Relaxed structures from a DFT study of a free-standing (011) film of 3 cation layers cut from non-polar orthorhombic (Pbcn) ZrO2; indexed on a 5.0 × 5.6 × 5.2 Å cell, bare

They can include metastable forms, forms that only their symmetry keeps from distorting, and reference structures, such as a clean host or a free molecule. Many lattices were held, and may come from another functional. Learned potentials proposed many of the starting structures, and made any amorphous part.

A film (12 O and 6 Zr atoms), relaxed in r2SCAN+rVV10:
18
Lattice="5.0287 0 0 0 7.6415 0 0 0 19.5" pbc="T T F"
O 0.922 2.127 6.993
O 3.768 4.816 7.239
Zr 2.388 3.381 7.499
O 0.784 6.946 7.853
Zr 0.114 1.059 8.484
O 3.449 2.288 8.666
Zr 4.799 5.54 8.739
O 1.359 4.143 9
O 3.729 7.226 9.405
O 1.216 1.405 10.095
O 3.875 4.487 10.498
Zr 2.288 3.088 10.759
O 0.936 6.342 10.831
Zr 2.629 7.57 11.016
O 3.301 1.683 11.646
Zr 4.904 5.249 11.999
O 1.256 3.815 12.26
O 3.438 6.502 12.507

A film (12 O and 6 Zr atoms), relaxed in r2SCAN+rVV10:
18
Lattice="5.0287 0 0 0 7.6415 0 0 0 19.3" pbc="T T F"
O 0.627 7.091 6.991
O 3.607 2.342 7.419
O 1.276 3.958 7.7
Zr 4.722 0.887 8.034
Zr 0.143 5.524 8.054
O 3.586 6.941 8.546
Zr 2.507 3.076 8.947
O 1.27 1.346 9.278
O 3.979 4.413 9.53
O 1.069 6.052 9.77
O 3.775 1.478 10.023
Zr 2.539 7.389 10.355
O 1.461 3.524 10.756
Zr 4.905 4.942 11.247
Zr 0.324 1.936 11.267
O 3.77 6.507 11.6
O 1.438 0.481 11.883
O 4.418 3.374 12.309
